Relaxed surfaces of NbAl2Rh3 (P-3m1)

Miller indices refer to the conventional cell with roughly a = 4.3 Å, c = 5.3 Å. A slab's termination, or an adsorbate's site, needn't be the most stable one. Unless it was free, the lattice is the bulk crystal's, which may come from another functional.

A (0001) slab (8 Al, 4 Nb and 12 Rh atoms), relaxed in RPBE:
24
Lattice="4.3761 0 0 0 7.5796 0 0 0 25.5738" pbc="T T F"
Rh 0 7.565 7.771
Al 2.188 1.224 8.31
Al 0 5.075 8.379
Rh 0 2.596 9.32
Rh 2.188 6.221 9.343
Nb 2.188 3.77 9.942
Nb 0 0.01 10.097
Rh 2.188 1.251 11.069
Rh 0 5.06 11.087
Al 0 2.536 11.908
Al 2.188 6.308 11.918
Rh 2.188 3.783 12.715
Rh 0 0.006 12.859
Al 2.188 1.254 13.665
Al 0 5.061 13.656
Rh 0 2.539 14.504
Rh 2.188 6.31 14.487
Nb 2.188 3.779 15.477
Nb 0 0.019 15.632
Rh 0 5.148 16.231
Rh 2.188 1.194 16.254
Al 2.188 6.294 17.195
Al 0 2.566 17.264
Rh 2.188 3.805 17.802

A (0001) slab with H added as an adsorbate (16 Al, 1 H, 8 Nb and 24 Rh atoms), relaxed in RPBE with the first 34 atoms held:
49
Lattice="4.3761 7.5796 0 -4.3761 7.5796 0 0 0 25.5738" pbc="T T F"
Rh 0 7.565 6.521
Rh 0 15.144 6.521
Al 0 5.075 7.129
Al -2.188 8.804 7.06
Al 2.188 8.804 7.06
Al 0 12.655 7.129
Rh 0 2.596 8.07
Rh -2.188 6.221 8.093
Rh 2.188 6.221 8.093
Rh 0 10.175 8.07
Nb -2.188 11.35 8.692
Nb 2.188 11.35 8.692
Nb 0 0.01 8.847
Nb 0 7.59 8.847
Rh 0 5.06 9.837
Rh -2.188 8.831 9.819
Rh 2.188 8.831 9.819
Rh 0 12.639 9.837
Al 0 2.536 10.658
Al -2.188 6.308 10.668
Al 2.188 6.308 10.668
Al 0 10.115 10.658
Rh -2.188 11.363 11.465
Rh 2.188 11.363 11.465
Rh 0 0.006 11.609
Rh 0 7.586 11.609
Al 0 5.061 12.406
Al -2.188 8.834 12.415
Al 2.188 8.834 12.415
Al 0 12.641 12.406
Rh -2.188 6.31 13.237
Rh 2.188 6.31 13.237
Rh 0 2.539 13.254
Rh 0 10.118 13.254
Nb -2.186 11.345 14.193
Nb 2.187 11.36 14.212
Nb -0.003 0.01 14.363
Nb 0.006 7.594 14.372
Rh 0.026 5.131 14.967
Rh 2.194 8.767 15.002
Rh -0.025 12.71 14.973
Rh -2.188 8.737 15.092
Al -2.185 6.256 15.934
Al 2.189 6.273 15.925
Al -0.053 2.592 15.975
Al 0.06 10.158 15.982
Rh -2.181 3.807 16.552
Rh -2.17 11.252 16.556
H -2.518 9.52 16.757

A (0001) slab with H added as an adsorbate (16 Al, 1 H, 8 Nb and 24 Rh atoms), relaxed in RPBE with the first 34 atoms held:
49
Lattice="4.3761 7.5796 0 -4.3761 7.5796 0 0 0 25.5738" pbc="T T F"
Rh 0 7.565 6.521
Rh 0 15.144 6.521
Al 0 5.075 7.129
Al -2.188 8.804 7.06
Al 2.188 8.804 7.06
Al 0 12.655 7.129
Rh 0 2.596 8.07
Rh -2.188 6.221 8.093
Rh 2.188 6.221 8.093
Rh 0 10.175 8.07
Nb -2.188 11.35 8.692
Nb 2.188 11.35 8.692
Nb 0 0.01 8.847
Nb 0 7.59 8.847
Rh 0 5.06 9.837
Rh -2.188 8.831 9.819
Rh 2.188 8.831 9.819
Rh 0 12.639 9.837
Al 0 2.536 10.658
Al -2.188 6.308 10.668
Al 2.188 6.308 10.668
Al 0 10.115 10.658
Rh -2.188 11.363 11.465
Rh 2.188 11.363 11.465
Rh 0 0.006 11.609
Rh 0 7.586 11.609
Al 0 5.061 12.406
Al -2.188 8.834 12.415
Al 2.188 8.834 12.415
Al 0 12.641 12.406
Rh -2.188 6.31 13.237
Rh 2.188 6.31 13.237
Rh 0 2.539 13.254
Rh 0 10.118 13.254
Nb 2.188 11.342 14.227
Nb -2.188 11.368 14.216
Nb 0.011 0.018 14.382
Nb -0.011 7.597 14.382
Rh 0.003 5.115 14.952
Rh -2.188 8.813 15.028
Rh 2.188 8.751 15.006
Rh -0.003 12.695 14.952
Al -2.188 6.281 15.935
Al 2.188 6.285 15.923
Al -0.014 2.544 16.003
Al 0.013 10.123 16.003
Rh -2.189 11.324 16.619
Rh 2.188 11.358 16.56
H 2.181 5.252 17.428

A (0001) slab with H added as an adsorbate (16 Al, 1 H, 8 Nb and 24 Rh atoms), relaxed in RPBE with the first 34 atoms held:
49
Lattice="4.3761 7.5796 0 -4.3761 7.5796 0 0 0 25.5738" pbc="T T F"
Rh 0 7.565 6.521
Rh 0 15.144 6.521
Al 0 5.075 7.129
Al -2.188 8.804 7.06
Al 2.188 8.804 7.06
Al 0 12.655 7.129
Rh 0 2.596 8.07
Rh -2.188 6.221 8.093
Rh 2.188 6.221 8.093
Rh 0 10.175 8.07
Nb -2.188 11.35 8.692
Nb 2.188 11.35 8.692
Nb 0 0.01 8.847
Nb 0 7.59 8.847
Rh 0 5.06 9.837
Rh -2.188 8.831 9.819
Rh 2.188 8.831 9.819
Rh 0 12.639 9.837
Al 0 2.536 10.658
Al -2.188 6.308 10.668
Al 2.188 6.308 10.668
Al 0 10.115 10.658
Rh -2.188 11.363 11.465
Rh 2.188 11.363 11.465
Rh 0 0.006 11.609
Rh 0 7.586 11.609
Al 0 5.061 12.406
Al -2.188 8.834 12.415
Al 2.188 8.834 12.415
Al 0 12.641 12.406
Rh -2.188 6.31 13.237
Rh 2.188 6.31 13.237
Rh 0 2.539 13.254
Rh 0 10.118 13.254
Nb -2.188 11.345 14.214
Nb 2.188 11.355 14.215
Nb -0.003 0.027 14.351
Nb 0.003 7.607 14.351
Rh 0 5.161 14.97
Rh 2.188 8.772 14.995
Rh 0 12.74 14.97
Rh -2.188 8.741 15.179
Al -2.188 6.237 15.935
Al 2.188 6.303 15.931
Al -0.023 2.605 16
Al 0.023 10.185 16
Rh 2.188 3.818 16.542
Rh -2.188 3.799 16.556
H -2.188 8.075 16.691

A (0001) slab with S added as an adsorbate (16 Al, 8 Nb, 24 Rh and 1 S atoms), relaxed in RPBE with the first 34 atoms held:
49
Lattice="4.3761 7.5796 0 -4.3761 7.5796 0 0 0 25.5738" pbc="T T F"
Rh 0 7.565 6.521
Rh 0 15.144 6.521
Al 0 5.075 7.129
Al -2.188 8.804 7.06
Al 2.188 8.804 7.06
Al 0 12.655 7.129
Rh 0 2.596 8.07
Rh -2.188 6.221 8.093
Rh 2.188 6.221 8.093
Rh 0 10.175 8.07
Nb -2.188 11.35 8.692
Nb 2.188 11.35 8.692
Nb 0 0.01 8.847
Nb 0 7.59 8.847
Rh 0 5.06 9.837
Rh -2.188 8.831 9.819
Rh 2.188 8.831 9.819
Rh 0 12.639 9.837
Al 0 2.536 10.658
Al -2.188 6.308 10.668
Al 2.188 6.308 10.668
Al 0 10.115 10.658
Rh -2.188 11.363 11.465
Rh 2.188 11.363 11.465
Rh 0 0.006 11.609
Rh 0 7.586 11.609
Al 0 5.061 12.406
Al -2.188 8.834 12.415
Al 2.188 8.834 12.415
Al 0 12.641 12.406
Rh -2.188 6.31 13.237
Rh 2.188 6.31 13.237
Rh 0 2.539 13.254
Rh 0 10.118 13.254
Nb -2.171 3.802 14.244
Nb 2.171 3.802 14.244
Nb 0 0.002 14.319
Nb 0 7.613 14.379
Rh 0 5.196 15.025
Rh -2.183 8.828 14.965
Rh 2.183 8.828 14.965
Rh 0 12.703 15.015
Al -2.239 6.417 15.94
Al 2.239 6.417 15.94
Al 0 2.332 15.984
Al 0 10.203 15.99
Rh -2.143 4.04 16.615
Rh 2.143 4.04 16.615
S 0 3.698 17.783

A (0001) slab with S added as an adsorbate (16 Al, 8 Nb, 24 Rh and 1 S atoms), relaxed in RPBE with the first 34 atoms held:
49
Lattice="4.3761 7.5796 0 -4.3761 7.5796 0 0 0 25.5738" pbc="T T F"
Rh 0 7.565 6.521
Rh 0 15.144 6.521
Al 0 5.075 7.129
Al -2.188 8.804 7.06
Al 2.188 8.804 7.06
Al 0 12.655 7.129
Rh 0 2.596 8.07
Rh -2.188 6.221 8.093
Rh 2.188 6.221 8.093
Rh 0 10.175 8.07
Nb -2.188 11.35 8.692
Nb 2.188 11.35 8.692
Nb 0 0.01 8.847
Nb 0 7.59 8.847
Rh 0 5.06 9.837
Rh -2.188 8.831 9.819
Rh 2.188 8.831 9.819
Rh 0 12.639 9.837
Al 0 2.536 10.658
Al -2.188 6.308 10.668
Al 2.188 6.308 10.668
Al 0 10.115 10.658
Rh -2.188 11.363 11.465
Rh 2.188 11.363 11.465
Rh 0 0.006 11.609
Rh 0 7.586 11.609
Al 0 5.061 12.406
Al -2.188 8.834 12.415
Al 2.188 8.834 12.415
Al 0 12.641 12.406
Rh -2.188 6.31 13.237
Rh 2.188 6.31 13.237
Rh 0 2.539 13.254
Rh 0 10.118 13.254
Nb -2.183 3.8 14.208
Nb -2.191 11.354 14.213
Nb -0.024 7.602 14.347
Nb -0.003 0.019 14.513
Rh 0.01 12.714 14.939
Rh 0.005 5.162 15.003
Rh -2.192 8.761 14.981
Rh 2.02 8.878 15.021
Al -2.162 6.309 15.948
Al 0.008 2.646 16.036
Al 2.172 6.218 15.975
Al -0.046 10.177 15.986
Rh 2.182 3.784 16.556
Rh -2.212 3.877 16.552
S 3.367 8.08 16.86
